Relaxed structures from a DFT study of an O vacancy in amorphous In-Zn oxide (In:Zn = 1:3)

They can include metastable forms and reference structures, such as a clean host or a free molecule. Learned potentials proposed many of the starting structures, and made any amorphous part.

A periodic cell (In18O80Zn54, charge +2), relaxed in r2SCAN:
152
Lattice="12.3963 0 0 0 12.3963 0 0 0 12.3963" pbc="T T T"
O 11.102 8.725 0.137
O 3.877 9.917 0.05
O 2.786 4.452 0.161
In 10.082 6.816 0.151
O 1.742 7.166 0.228
Zn 5.431 2.227 0.275
O 10.387 2.153 0.255
O 1.596 1.543 0.386
Zn 7.21 4.609 0.477
O 9.093 5.037 0.639
Zn 5.159 11.309 0.645
Zn 3.282 8.224 0.831
Zn 7.233 8.784 0.751
Zn 0.577 5.747 1.048
O 1.152 10.236 1.043
Zn 12.23 2.078 1.197
Zn 8.662 2.275 1.179
O 4.659 6.747 1.159
Zn 12.174 11.546 1.323
O 4.73 0.722 1.352
O 5.686 3.808 1.471
O 8.753 8.034 1.542
O 6.602 10.392 1.595
Zn 2.822 1.006 1.822
O 12.095 3.923 1.793
In 3.844 4.819 1.885
In 8.47 11.19 1.862
Zn 10.563 8.939 2.036
O 11.406 6.646 2.066
O 7.96 0.73 2.173
O 10.482 10.92 2.256
In 10.239 4.684 2.401
O 12.151 0.684 2.615
O 1.93 5.491 2.684
O 3.331 8.603 2.733
Zn 6.012 0.651 2.813
O 8.629 3.403 2.832
Zn 2.017 10.062 2.836
O 6.821 6.077 2.999
In 5.25 7.606 3.083
O 2.373 2.466 3.212
O 2.389 11.974 3.216
Zn 0.976 3.887 3.282
In 6.552 4.053 3.513
In 8.362 7.331 3.641
Zn 10.823 12.153 3.785
Zn 8.466 1.739 3.861
O 10.086 8.571 3.906
O 4.487 4.516 3.968
In 2.221 7.097 3.952
O 0.846 8.688 4.029
O 6.551 2.045 4.089
O 6.724 8.614 4.089
In 1.102 1.067 4.225
O 9.967 5.68 4.208
In 11.604 7.133 4.248
O 5.594 11.855 4.305
Zn 3.55 3.044 4.742
O 8.539 11.11 4.659
Zn 3.7 11.782 4.681
O 0.044 3.018 4.83
O 4.08 7.102 4.803
Zn 6.691 10.385 4.75
O 9.946 1.126 4.855
O 11.798 11.103 5.243
O 0.759 6.113 5.386
O 4.015 1.29 5.495
In 10.06 9.925 5.54
O 2.951 10.232 5.545
Zn 5.905 0.985 5.642
Zn 8.698 5.02 5.611
O 6.773 4.416 5.706
Zn 5.125 5.558 5.717
O 8.313 6.9 5.783
Zn 10.863 2.517 5.874
Zn 8.657 0.118 6.05
In 0.964 9.747 5.959
O 1.347 0.547 6.185
Zn 0.827 4.265 6.156
O 11.53 8.247 6.254
In 3.997 8.656 6.383
O 2.62 3.571 6.466
O 5.856 9.819 6.595
O 9.421 3.577 6.683
O 7.306 1.152 6.913
Zn 9.889 7.369 6.878
In 7.033 8.069 6.931
O 5.177 7.045 7.017
Zn 12.098 12.211 6.982
Zn 7.389 3.094 7.056
O 8.9 9.088 7.097
In 2.918 1.43 7.242
Zn 0.548 7.019 7.181
O 9.967 11.692 7.33
O 2.156 8.159 7.383
O 11.457 1.625 7.674
O 0.801 10.748 7.905
O 12.348 4.492 7.982
Zn 10.419 4.368 8.162
Zn 5.527 10.902 8.193
O 4.158 0.004 8.317
Zn 2.819 4.218 8.34
O 9.694 6.181 8.338
Zn 9.991 0.825 8.515
O 4.628 4.676 8.518
Zn 9.127 10.396 8.509
Zn 0.303 2.668 8.773
Zn 2.558 11.14 8.792
O 7.176 3.662 8.947
Zn 5.049 6.498 8.867
O 6.953 7.199 8.901
O 2.239 2.322 8.988
O 12.325 7.374 9.009
O 4.046 9.767 9.032
Zn 0.051 9.488 9.19
O 7.33 10.371 9.286
Zn 2.674 8.318 9.353
Zn 10.465 7.596 9.541
O 10.538 9.612 9.638
In 8.103 5.606 9.697
Zn 0.2 5.641 9.864
Zn 5.408 3.808 9.992
O 9.716 3.989 10.038
O 1.94 4.855 9.986
O 8.945 0.666 10.059
Zn 7.584 8.58 10.115
Zn 4.226 0.56 10.246
In 8.229 2.577 10.331
O 3.952 7.152 10.373
O 1.433 9.315 10.548
O 2.354 12.147 10.535
O 0.106 2.493 10.718
O 8.998 7.3 10.794
Zn 4.904 9.763 10.779
Zn 7.474 11.631 10.796
O 4.428 2.397 10.972
O 6.475 5.239 11.141
O 5.581 11.761 11.101
Zn 0.718 0.621 11.163
In 2.262 2.983 11.179
Zn 2.696 6.011 11.352
Zn 11.054 3.71 11.509
O 6.282 8.546 11.55
Zn 10.479 10.22 11.473
O 11.727 5.564 11.661
Zn 5.438 6.783 11.727
Zn 10.053 0.483 11.762
Zn 2.221 10.712 11.816
O 11.692 11.842 11.784
O 8.885 11.246 12.11
O 7.344 2.529 12.155
Zn 0.593 8.634 12.237

A periodic cell (In18O80Zn54, charge +2), relaxed in HSE06:
152
Lattice="12.3963 0 0 0 12.3963 0 0 0 12.3963" pbc="T T T"
O 11.096 8.715 0.144
O 3.881 9.921 0.054
O 10.39 2.157 0.247
O 2.839 4.43 0.157
In 10.075 6.815 0.15
O 1.746 7.159 0.233
Zn 5.426 2.249 0.273
O 1.595 1.555 0.397
Zn 7.211 4.618 0.477
Zn 5.152 11.345 0.61
O 9.097 5.049 0.663
Zn 3.291 8.22 0.834
Zn 7.211 8.809 0.813
O 1.149 10.228 1.047
Zn 0.559 5.767 1.069
Zn 12.221 2.078 1.218
Zn 8.677 2.311 1.186
O 4.667 6.741 1.165
Zn 12.171 11.536 1.333
O 4.734 0.74 1.355
O 5.689 3.822 1.476
O 8.745 8.007 1.537
O 6.639 10.482 1.535
In 8.5 11.253 1.749
Zn 2.826 1.013 1.836
O 12.07 3.927 1.813
In 3.851 4.827 1.886
Zn 10.526 8.932 2.039
O 11.4 6.652 2.087
O 7.99 0.752 2.171
O 10.46 10.917 2.249
In 10.232 4.713 2.421
O 12.143 0.671 2.632
O 1.937 5.489 2.682
O 3.317 8.572 2.738
Zn 6.034 0.627 2.808
O 8.636 3.425 2.846
Zn 2.027 10.053 2.832
O 6.802 6.068 3.053
In 5.226 7.57 3.095
O 2.356 2.457 3.227
O 2.382 11.971 3.221
Zn 0.969 3.886 3.281
In 6.537 4.043 3.511
In 8.34 7.345 3.636
Zn 10.804 12.138 3.797
Zn 8.471 1.756 3.86
O 10.071 8.566 3.915
O 6.721 8.671 3.907
O 4.479 4.508 3.959
In 2.209 7.086 3.953
O 6.552 2.045 4.069
O 0.847 8.676 4.051
In 1.096 1.069 4.223
O 9.952 5.708 4.219
In 11.596 7.145 4.255
O 5.592 11.852 4.307
Zn 3.537 3.044 4.748
Zn 6.697 10.374 4.733
O 8.538 11.091 4.729
Zn 3.698 11.781 4.683
O 0.044 3.016 4.837
O 4.064 7.093 4.809
O 9.935 1.12 4.864
O 11.779 11.076 5.256
O 0.752 6.112 5.373
O 4.009 1.29 5.504
In 10.052 9.903 5.55
O 2.956 10.212 5.54
Zn 5.904 0.994 5.621
Zn 8.666 5.033 5.596
O 6.768 4.398 5.699
Zn 5.145 5.557 5.719
O 8.249 6.925 5.769
Zn 10.858 2.51 5.875
In 0.971 9.76 5.947
Zn 8.66 0.108 6.076
O 1.34 0.53 6.168
Zn 0.82 4.265 6.161
O 11.514 8.225 6.248
In 3.991 8.636 6.37
O 2.607 3.558 6.474
O 5.851 9.786 6.581
O 9.422 3.596 6.672
Zn 9.86 7.347 6.841
O 7.299 1.159 6.902
O 5.185 7.05 7.015
In 7.034 8.075 6.995
Zn 12.09 12.201 6.984
Zn 7.404 3.093 7.066
O 8.906 9.072 7.111
In 2.897 1.42 7.228
Zn 0.554 7.037 7.166
O 2.171 8.155 7.388
O 9.974 11.698 7.363
O 11.467 1.626 7.677
O 0.807 10.729 7.891
O 12.344 4.486 7.991
Zn 10.413 4.381 8.154
Zn 5.503 10.882 8.173
O 9.671 6.186 8.323
O 4.136 12.391 8.296
Zn 2.828 4.189 8.353
Zn 9.987 0.846 8.507
O 4.631 4.663 8.514
Zn 9.146 10.38 8.514
Zn 0.312 2.671 8.78
Zn 2.558 11.132 8.799
Zn 5.042 6.483 8.861
O 6.943 7.196 8.928
O 2.246 2.3 8.983
O 7.197 3.67 8.961
O 12.324 7.357 9.001
O 4.053 9.765 9.052
Zn 0.064 9.46 9.172
O 7.342 10.348 9.283
Zn 2.693 8.313 9.363
Zn 10.464 7.59 9.524
O 10.556 9.598 9.639
In 8.107 5.612 9.697
Zn 0.21 5.636 9.865
O 8.939 0.718 10.05
Zn 5.421 3.809 9.989
O 9.724 4.008 10.044
O 1.942 4.835 10.001
Zn 4.216 0.563 10.223
Zn 7.586 8.569 10.153
In 8.242 2.615 10.358
O 3.955 7.13 10.379
O 1.429 9.298 10.549
O 2.355 12.136 10.541
O 0.126 2.498 10.726
Zn 7.48 11.652 10.748
O 9.011 7.284 10.791
Zn 4.926 9.77 10.794
O 4.427 2.396 10.962
O 6.491 5.244 11.138
O 5.587 11.772 11.071
Zn 0.737 0.628 11.18
In 2.268 2.984 11.187
Zn 2.699 5.994 11.367
Zn 11.067 3.719 11.515
Zn 10.515 10.218 11.466
O 6.293 8.548 11.585
Zn 10.084 0.503 11.715
O 11.728 5.576 11.671
Zn 5.446 6.788 11.723
Zn 2.22 10.686 11.809
O 11.707 11.851 11.793
O 8.913 11.266 12.047
O 7.35 2.549 12.163
Zn 0.591 8.623 12.248

A periodic cell (In18O80Zn54), relaxed in r2SCAN:
152
Lattice="12.3963 0 0 0 12.3963 0 0 0 12.3963" pbc="T T T"
Zn 5.504 2.043 0.132
O 10.488 2.115 0.133
O 2.557 4.537 0.154
In 10.134 6.832 0.211
O 1.792 7.268 0.218
O 1.58 1.486 0.322
O 11.119 8.755 0.303
Zn 5.168 11.343 0.276
Zn 7.28 4.449 0.434
O 9.126 5.015 0.628
Zn 0.666 5.688 0.995
Zn 3.366 8.189 0.953
Zn 8.828 2.201 1.138
O 1.245 10.269 1.116
Zn 12.264 2.012 1.18
O 4.59 0.667 1.264
O 5.693 3.707 1.332
O 4.678 6.636 1.26
Zn 7.069 9.116 1.318
Zn 12.187 11.513 1.365
O 8.706 8.025 1.52
O 6.661 11.029 1.57
In 8.551 11.975 1.623
Zn 2.731 0.933 1.826
O 12.055 3.826 1.804
In 3.809 4.689 1.762
O 11.423 6.503 2.04
Zn 10.269 9.137 2.065
O 10.388 11.036 2.232
In 10.232 4.643 2.413
O 1.937 5.452 2.645
Zn 5.754 0.18 2.722
O 12.145 0.639 2.655
O 8.624 3.302 2.78
O 3.377 8.472 2.865
Zn 2.033 9.953 2.918
O 2.276 2.387 3.202
O 6.859 5.909 3.189
Zn 0.937 3.887 3.279
In 5.204 7.255 3.274
O 2.344 11.902 3.304
In 6.456 3.848 3.442
O 6.68 8.732 3.384
Zn 8.486 1.513 3.596
In 8.347 7.333 3.564
O 6.565 1.729 3.742
O 4.432 4.368 3.74
O 10.059 8.594 3.925
Zn 10.836 12.068 3.854
O 0.868 8.587 4
In 2.244 6.945 4.061
In 11.58 7.11 4.128
O 9.823 5.732 4.158
In 1.048 1.025 4.285
O 5.509 11.66 4.378
Zn 3.509 3.004 4.659
Zn 6.698 10.202 4.705
O 9.869 1.064 4.829
O 12.358 2.956 4.788
Zn 3.631 11.666 4.773
O 8.474 10.972 4.914
O 4.082 6.887 5.034
O 0.673 5.938 5.175
O 11.834 10.994 5.323
O 4.006 1.246 5.433
Zn 5.922 0.906 5.476
Zn 8.405 5.119 5.482
Zn 10.674 2.598 5.748
O 6.577 4.254 5.668
In 10.066 9.85 5.66
O 2.933 10.125 5.656
O 8.123 7.036 5.758
In 0.938 9.499 5.958
Zn 8.655 0.093 6.136
Zn 0.798 4.128 6.109
Zn 5.105 5.419 6.237
O 11.495 8.051 6.196
O 1.243 0.646 6.307
O 2.655 3.557 6.395
O 9.267 3.754 6.501
In 3.967 8.62 6.637
O 5.919 9.771 6.568
O 7.227 1.139 6.819
Zn 9.826 7.21 6.796
Zn 7.435 3.047 7.029
Zn 0.371 6.67 7.144
Zn 12.248 11.985 7.147
In 2.973 1.424 7.209
O 5.263 7.127 7.223
O 1.985 7.92 7.172
In 7.106 8.16 7.23
O 9.047 9.001 7.325
O 10.033 11.706 7.348
O 11.13 2.337 7.7
O 0.058 4.789 7.831
O 0.995 10.446 7.944
Zn 10.483 4.267 8.063
Zn 5.581 10.854 8.226
Zn 2.777 4.272 8.258
O 4.648 4.76 8.294
O 9.791 6.152 8.346
O 4.205 12.375 8.279
Zn 10.338 0.823 8.558
Zn 9.131 10.491 8.588
Zn 0.327 2.336 8.748
Zn 2.702 11.075 8.829
O 2.276 2.362 8.921
O 7.191 3.648 8.904
O 4.095 9.617 8.888
Zn 5.087 6.532 9.044
Zn 1.456 8.589 8.961
O 7.013 7.262 9.142
O 12.386 7.314 9.071
O 12.161 0.225 9.155
O 7.304 10.356 9.336
Zn 10.588 7.792 9.47
Zn 12.263 10.726 9.702
Zn 5.452 3.876 9.84
In 8.277 5.663 9.769
O 10.537 9.781 9.751
O 2.075 4.967 9.925
Zn 0.23 5.557 9.861
O 9.004 0.69 9.952
O 9.734 4.02 10.05
Zn 4.243 0.696 10.157
In 8.27 2.574 10.274
Zn 7.613 8.628 10.447
O 2.496 12.152 10.535
O 1.21 9.57 10.617
O 0.203 2.674 10.69
O 4.265 7.101 10.669
Zn 4.578 9.053 10.697
Zn 7.499 11.778 10.693
O 9.179 7.394 10.803
O 4.416 2.574 10.89
Zn 0.729 0.654 11.004
In 2.271 3.06 11.133
O 6.609 5.205 11.12
O 5.779 0.011 11.153
Zn 2.717 6.141 11.321
Zn 10.217 0.475 11.526
Zn 11.093 3.752 11.509
Zn 10.351 10.134 11.644
O 11.798 5.579 11.681
O 11.77 11.764 11.824
O 6.377 8.608 11.918
Zn 2.262 10.787 11.883
Zn 5.742 6.729 12.004
O 8.889 11.338 12.023
O 7.466 2.442 12.157
Zn 0.597 8.711 12.316
O 3.923 9.862 12.346

A periodic cell (In18O80Zn54), relaxed in HSE06:
152
Lattice="12.3963 0 0 0 12.3963 0 0 0 12.3963" pbc="T T T"
Zn 5.493 2.067 0.136
O 10.49 2.123 0.137
O 2.601 4.525 0.154
In 10.13 6.834 0.213
O 1.796 7.268 0.214
O 1.578 1.498 0.333
O 11.113 8.747 0.297
Zn 5.182 11.352 0.277
Zn 7.284 4.454 0.421
O 9.126 5.035 0.64
Zn 0.655 5.713 1.009
Zn 3.365 8.188 0.959
Zn 8.824 2.211 1.132
O 1.241 10.262 1.12
Zn 12.261 2.019 1.199
O 4.597 0.675 1.264
O 5.696 3.728 1.332
O 4.692 6.644 1.272
Zn 7.073 9.113 1.315
Zn 12.183 11.507 1.367
O 8.706 8.02 1.531
O 6.68 11.031 1.568
In 8.561 11.971 1.614
Zn 2.737 0.941 1.833
O 12.038 3.832 1.826
In 3.819 4.71 1.767
O 11.417 6.513 2.049
Zn 10.275 9.122 2.071
O 10.382 11.024 2.232
In 10.223 4.655 2.41
O 1.945 5.458 2.64
Zn 5.77 0.186 2.717
O 12.149 0.629 2.667
O 8.622 3.313 2.771
O 3.372 8.465 2.868
Zn 2.031 9.952 2.921
O 2.265 2.386 3.213
O 6.848 5.914 3.217
Zn 0.934 3.895 3.282
In 5.202 7.263 3.281
O 2.341 11.905 3.312
In 6.445 3.854 3.434
O 6.676 8.724 3.386
Zn 8.487 1.538 3.604
In 8.341 7.33 3.563
O 6.565 1.744 3.732
O 4.428 4.349 3.728
O 10.057 8.574 3.93
Zn 10.832 12.06 3.855
O 0.867 8.575 4.011
O 9.815 5.737 4.144
In 2.24 6.945 4.054
In 11.577 7.101 4.134
In 1.05 1.033 4.282
O 5.506 11.664 4.369
Zn 3.502 2.998 4.664
Zn 6.697 10.209 4.7
O 9.87 1.064 4.825
O 12.365 2.952 4.8
Zn 3.63 11.662 4.775
O 8.482 10.959 4.916
O 4.073 6.886 5.02
O 0.675 5.933 5.151
O 11.818 10.96 5.331
O 3.999 1.242 5.447
Zn 5.916 0.917 5.46
Zn 8.394 5.111 5.461
In 10.059 9.828 5.646
O 6.574 4.248 5.662
O 2.929 10.11 5.651
Zn 10.68 2.588 5.759
O 8.115 7.031 5.756
In 0.939 9.49 5.955
Zn 8.667 0.083 6.133
Zn 0.802 4.132 6.113
Zn 5.112 5.419 6.242
O 11.487 8.028 6.192
O 1.239 0.634 6.292
O 2.653 3.549 6.403
O 9.273 3.765 6.495
In 3.959 8.614 6.625
O 5.912 9.756 6.566
O 7.236 1.141 6.788
Zn 9.81 7.205 6.795
Zn 7.448 3.044 7.027
Zn 0.365 6.674 7.141
Zn 12.244 11.972 7.141
In 2.955 1.416 7.203
O 5.254 7.136 7.214
O 1.981 7.923 7.158
In 7.099 8.155 7.214
O 9.036 9.002 7.3
O 10.036 11.716 7.358
O 11.129 2.342 7.713
O 0.053 4.802 7.824
O 0.993 10.438 7.939
Zn 10.481 4.275 8.057
Zn 5.57 10.84 8.225
Zn 2.791 4.251 8.272
O 4.651 4.767 8.304
O 4.189 12.377 8.272
O 9.787 6.161 8.354
Zn 10.343 0.822 8.569
Zn 9.142 10.476 8.573
Zn 0.326 2.318 8.764
Zn 2.7 11.078 8.837
O 2.279 2.349 8.915
O 7.197 3.631 8.91
Zn 1.442 8.592 8.95
O 4.088 9.616 8.891
Zn 5.096 6.539 9.039
O 7.023 7.262 9.119
O 12.39 7.313 9.079
O 12.167 0.226 9.155
O 7.315 10.36 9.331
Zn 10.591 7.789 9.48
Zn 12.263 10.73 9.702
Zn 5.461 3.868 9.835
In 8.284 5.676 9.772
O 10.539 9.778 9.752
O 2.076 4.955 9.938
Zn 0.241 5.56 9.863
O 9.007 0.719 9.965
O 9.727 4.035 10.058
Zn 4.239 0.691 10.154
In 8.279 2.592 10.283
Zn 7.609 8.627 10.433
O 2.491 12.149 10.545
O 1.209 9.572 10.614
O 0.219 2.678 10.7
O 4.266 7.101 10.666
Zn 4.567 9.051 10.702
Zn 7.508 11.787 10.68
O 9.177 7.39 10.81
O 4.409 2.572 10.886
Zn 0.737 0.657 11.019
In 2.273 3.065 11.143
O 6.623 5.221 11.111
O 5.776 12.385 11.133
Zn 2.731 6.127 11.332
Zn 10.216 0.481 11.537
Zn 11.096 3.756 11.509
Zn 10.357 10.139 11.643
O 11.796 5.585 11.688
O 11.77 11.77 11.827
O 6.384 8.611 11.912
Zn 2.264 10.77 11.882
Zn 5.74 6.741 11.998
O 8.895 11.344 12.021
O 7.463 2.455 12.148
Zn 0.596 8.711 12.314
O 3.929 9.865 12.351

A periodic cell (In18O80Zn54), relaxed in r2SCAN:
152
Lattice="12.3963 0 0 0 12.3963 0 0 0 12.3963" pbc="T T T"
Zn 5.525 2.082 0.114
O 10.443 2.09 0.215
O 2.582 4.528 0.168
In 10.154 6.783 0.187
O 1.78 7.253 0.212
O 1.596 1.478 0.347
O 11.11 8.736 0.271
Zn 5.009 11.418 0.281
Zn 7.299 4.437 0.416
O 9.17 4.947 0.582
Zn 0.666 5.67 1.01
Zn 3.339 8.169 0.953
Zn 8.733 2.201 1.142
O 1.21 10.248 1.112
Zn 12.253 1.994 1.197
Zn 7.138 8.947 1.22
O 4.668 0.671 1.312
O 4.665 6.645 1.263
O 5.713 3.712 1.367
Zn 12.139 11.493 1.366
O 8.766 7.875 1.527
In 8.244 11.179 1.627
Zn 2.752 0.927 1.844
O 12.067 3.819 1.808
In 3.82 4.694 1.788
O 11.439 6.496 2.049
O 7.921 0.723 2.136
Zn 10.345 9.065 2.057
O 10.335 11.013 2.201
In 10.231 4.632 2.418
O 12.116 0.617 2.66
O 1.937 5.446 2.655
Zn 5.97 0.628 2.753
O 8.608 3.349 2.803
O 3.362 8.483 2.858
Zn 2.003 9.947 2.911
O 2.291 2.358 3.225
O 6.833 5.995 3.162
Zn 0.956 3.862 3.28
In 5.189 7.329 3.271
O 6.69 8.778 3.349
O 2.343 11.892 3.271
In 6.464 3.986 3.503
In 8.359 7.346 3.592
Zn 8.427 1.687 3.837
O 4.407 4.395 3.778
Zn 10.719 12.082 3.794
O 10.08 8.598 3.919
O 0.87 8.579 4.001
O 6.505 1.987 4.074
In 2.247 6.936 4.072
In 11.587 7.094 4.144
O 9.835 5.737 4.171
O 5.601 11.764 4.212
In 1.028 0.986 4.282
Zn 3.721 11.657 4.649
Zn 3.547 2.967 4.672
Zn 6.718 10.27 4.664
O 12.375 2.951 4.79
O 9.882 1.072 4.872
O 8.509 10.994 4.917
O 4.086 6.929 5.039
O 0.687 5.935 5.196
O 11.843 11.005 5.296
O 3.981 1.185 5.45
Zn 8.467 5.154 5.549
Zn 5.888 0.871 5.598
O 2.958 10.169 5.601
O 6.613 4.383 5.733
In 10.095 9.856 5.65
Zn 10.721 2.589 5.784
O 8.14 7.075 5.762
In 0.957 9.535 5.938
Zn 0.821 4.117 6.114
Zn 8.67 0.092 6.18
O 11.504 8.061 6.201
O 1.196 0.658 6.311
Zn 5.104 5.48 6.269
O 2.668 3.521 6.411
O 9.281 3.729 6.509
O 5.922 9.833 6.524
In 3.964 8.667 6.606
Zn 9.837 7.248 6.823
O 7.238 1.121 6.899
Zn 7.419 3.057 7.002
Zn 0.383 6.677 7.144
O 1.99 7.953 7.146
Zn 12.218 11.982 7.14
In 2.931 1.395 7.211
O 5.253 7.199 7.235
In 7.102 8.21 7.213
O 9.046 9.033 7.312
O 10.068 11.715 7.37
O 11.139 2.334 7.737
O 0.072 4.789 7.831
O 1.016 10.459 7.937
Zn 10.498 4.261 8.073
Zn 5.584 10.871 8.221
Zn 2.784 4.246 8.271
O 4.636 4.802 8.301
O 9.804 6.147 8.338
O 4.209 12.389 8.293
Zn 10.362 0.819 8.614
Zn 9.149 10.496 8.596
Zn 0.331 2.324 8.788
O 2.279 2.341 8.946
O 7.185 3.681 8.879
Zn 1.461 8.595 8.943
O 4.111 9.638 8.9
Zn 2.707 11.081 8.857
Zn 5.083 6.574 9.043
O 0.015 7.301 9.077
O 7.023 7.262 9.11
O 12.191 0.224 9.167
O 7.306 10.352 9.321
Zn 10.61 7.771 9.482
In 8.27 5.657 9.747
O 10.562 9.761 9.731
Zn 12.272 10.728 9.69
Zn 5.451 3.898 9.835
O 2.07 4.933 9.94
Zn 0.226 5.527 9.856
O 8.999 0.685 9.964
O 9.738 4.02 10.046
Zn 4.241 0.715 10.155
In 8.267 2.573 10.219
Zn 7.622 8.618 10.416
O 1.218 9.566 10.609
O 2.507 12.15 10.569
O 0.183 2.661 10.736
O 4.231 7.112 10.665
Zn 4.584 9.057 10.706
Zn 7.491 11.784 10.675
O 9.18 7.382 10.792
O 4.421 2.577 10.889
Zn 0.71 0.646 11.031
O 6.599 5.202 11.11
In 2.26 3.047 11.16
O 5.762 12.368 11.183
Zn 2.703 6.122 11.319
Zn 10.145 0.463 11.637
Zn 11.042 3.731 11.556
Zn 10.361 10.137 11.618
O 11.806 5.555 11.679
O 11.752 11.764 11.827
O 6.361 8.547 11.876
Zn 2.224 10.776 11.895
Zn 5.696 6.681 11.992
O 8.886 11.335 11.976
O 7.438 2.474 12.082
Zn 0.586 8.689 12.293
O 3.921 9.867 12.371

A periodic cell (In18O80Zn54), relaxed in HSE06:
152
Lattice="12.3963 0 0 0 12.3963 0 0 0 12.3963" pbc="T T T"
Zn 5.512 2.111 0.118
O 10.442 2.094 0.216
O 2.623 4.518 0.168
In 10.149 6.785 0.188
O 1.784 7.254 0.21
O 11.103 8.727 0.267
Zn 5.016 11.431 0.266
O 1.596 1.491 0.357
Zn 7.302 4.447 0.409
O 9.173 4.962 0.591
Zn 0.654 5.697 1.024
Zn 3.34 8.17 0.96
Zn 8.73 2.208 1.141
O 1.209 10.24 1.119
Zn 12.248 2 1.214
Zn 7.148 8.948 1.223
O 4.677 0.679 1.307
O 4.678 6.653 1.274
O 5.712 3.736 1.366
Zn 12.14 11.487 1.37
O 8.764 7.859 1.538
In 8.263 11.185 1.612
O 12.048 3.824 1.828
In 3.826 4.717 1.791
Zn 2.757 0.936 1.851
O 7.936 0.717 2.131
O 11.433 6.505 2.059
Zn 10.336 9.05 2.061
O 10.34 10.998 2.204
In 10.222 4.645 2.414
O 1.942 5.454 2.65
Zn 5.983 0.613 2.747
O 12.121 0.61 2.673
O 8.605 3.364 2.793
O 3.358 8.475 2.861
Zn 2.005 9.947 2.917
O 2.28 2.36 3.234
O 6.819 5.995 3.198
Zn 0.95 3.871 3.282
In 5.186 7.334 3.278
O 2.343 11.897 3.278
O 6.686 8.765 3.358
In 6.445 3.988 3.495
In 8.351 7.341 3.593
Zn 8.425 1.705 3.824
O 4.399 4.384 3.765
Zn 10.719 12.077 3.798
O 10.075 8.576 3.925
O 6.5 1.996 4.047
O 0.869 8.57 4.014
In 2.241 6.937 4.066
O 9.827 5.74 4.16
In 11.584 7.086 4.151
O 5.598 11.764 4.211
In 1.032 0.998 4.278
Zn 3.535 2.967 4.677
Zn 6.719 10.274 4.659
Zn 3.716 11.66 4.659
O 12.381 2.949 4.802
O 9.874 1.075 4.86
O 8.518 10.979 4.922
O 4.076 6.931 5.027
O 0.689 5.931 5.173
O 11.829 10.969 5.313
O 3.977 1.187 5.462
Zn 8.452 5.141 5.524
Zn 5.885 0.89 5.576
In 10.089 9.832 5.638
O 2.955 10.153 5.595
O 6.607 4.369 5.728
Zn 10.722 2.578 5.79
O 8.13 7.066 5.761
In 0.96 9.528 5.938
Zn 0.822 4.121 6.12
Zn 8.682 0.083 6.173
O 11.494 8.035 6.196
O 1.198 0.643 6.293
Zn 5.114 5.477 6.278
O 2.665 3.514 6.42
O 9.287 3.741 6.505
O 5.916 9.814 6.524
In 3.958 8.655 6.588
Zn 9.82 7.237 6.819
O 7.246 1.126 6.865
Zn 7.435 3.057 7.009
Zn 0.377 6.68 7.139
O 1.987 7.957 7.133
Zn 12.218 11.971 7.137
In 2.915 1.389 7.205
O 5.246 7.204 7.225
In 7.097 8.203 7.198
O 9.038 9.03 7.291
O 10.068 11.727 7.38
O 11.142 2.339 7.744
O 0.067 4.801 7.826
O 1.016 10.451 7.935
Zn 10.496 4.268 8.068
Zn 5.572 10.852 8.222
Zn 2.797 4.226 8.287
O 4.638 4.807 8.312
O 9.799 6.155 8.348
O 4.192 12.389 8.283
Zn 10.365 0.821 8.618
Zn 9.159 10.481 8.581
Zn 0.33 2.31 8.803
O 2.281 2.328 8.94
O 7.196 3.67 8.892
Zn 1.449 8.598 8.933
O 4.105 9.637 8.909
Zn 2.708 11.084 8.866
Zn 5.089 6.58 9.038
O 0.017 7.301 9.084
O 7.031 7.261 9.09
O 12.194 0.224 9.167
O 7.317 10.355 9.316
Zn 10.611 7.769 9.488
In 8.277 5.668 9.748
O 10.563 9.759 9.732
Zn 12.272 10.73 9.69
Zn 5.462 3.896 9.835
Zn 0.236 5.533 9.859
O 9.002 0.719 9.973
O 2.07 4.922 9.952
Zn 4.237 0.715 10.147
O 9.733 4.035 10.055
In 8.277 2.593 10.238
Zn 7.616 8.614 10.404
O 1.213 9.566 10.608
O 2.506 12.146 10.581
O 0.197 2.664 10.745
O 4.232 7.111 10.662
Zn 4.578 9.055 10.714
Zn 7.503 11.79 10.663
O 9.177 7.376 10.797
O 4.414 2.578 10.884
Zn 0.722 0.649 11.041
O 6.613 5.218 11.104
In 2.261 3.053 11.17
O 5.761 12.351 11.155
Zn 2.715 6.11 11.33
Zn 10.156 0.469 11.633
Zn 11.046 3.737 11.56
Zn 10.369 10.141 11.618
O 11.804 5.563 11.688
O 11.76 11.769 11.83
O 6.368 8.552 11.872
Zn 2.224 10.756 11.893
Zn 5.695 6.695 11.987
O 8.898 11.346 11.97
O 7.434 2.489 12.083
Zn 0.583 8.688 12.294
O 3.926 9.873 12.377
